Trigonal Sr2BiCl from first principles

Sr2BiCl was modelled from Sr2AsCl (R-3m; itself a constructed crystal) by replacing As by Bi.

HSE06: hybrid DFT (VASP), gave the structure
r2SCAN: meta-GGA DFT (VASP), relaxed for itself
PET-OMat-S: machine-learned potential, relaxed for itself

Computing times, on virtual CPUs of a shared Intel Xeon server
Method | k-points | One run
HSE06 (VASP) | 5×5×5 | not given
r2SCAN (VASP) | 7×7×7 | not given
r2SCAN+D3(BJ) (GPAW) | 7×7×7 | 7.1 min on 2 CPUs
HSE12 (VASP) | 4×4×4 | not given
PET-OMat-S | n/a | under 1 s on 1 CPU
One run is the wall time to compute the 4-atom cell from scratch, at fixed geometry with those k-points, plus any analysis of its bands, orbitals and charges, which differs between methods. Semilocal runs correct the energies, forces and stresses of HSE06 (VASP) and HSE12 (VASP) for a coarse k-mesh, and a single run's time leaves them out.

A machine-learned potential finds that this structure, once disturbed, distorts and gains at least 59 meV per atom. Spin-orbit coupling is left out of the properties listed below, though the crystal holds Bi.

data_Sr2BiCl
_symmetry_space_group_name_H-M 'R-3m'
_symmetry_Int_Tables_number 166
_cell_length_a 4.829
_cell_length_b 4.829
_cell_length_c 21.502
_cell_angle_alpha 90
_cell_angle_beta 90
_cell_angle_gamma 120
loop_
_atom_site_label
_atom_site_fract_x
_atom_site_fract_y
_atom_site_fract_z
Cl1 0 0 0.5
Bi1 0 0 0
Sr1 0 0 0.2536

Band gap (eV): HSE06 gives 1.13, r2SCAN gives 0.97
Formation energy (eV/atom): HSE06 gives −1.570, r2SCAN gives −1.692, PET-OMat-S gives −1.478
Volume per atom (Å³): HSE06 gives 36.18, r2SCAN gives 35.67, PET-OMat-S gives 36.64
Bulk modulus (GPa): PET-OMat-S gives 20

In HSE06 the gap is direct; the valence edge is mainly Bi p; the conduction edge is mainly Sr s, Bi s and Cl s. All-electron PBEsol in the program FLEUR disagrees on the band gap, giving 0.51 eV. PBEsol in the program VASP disagrees on the band gap, giving 0.52 eV.

At 0 K, PBEsol in the program VASP finds no imaginary vibration at the zone centre, though PET-OMat-S finds it unstable, with imaginary vibration in a supercell of 32 atoms (down to 28i cm⁻¹).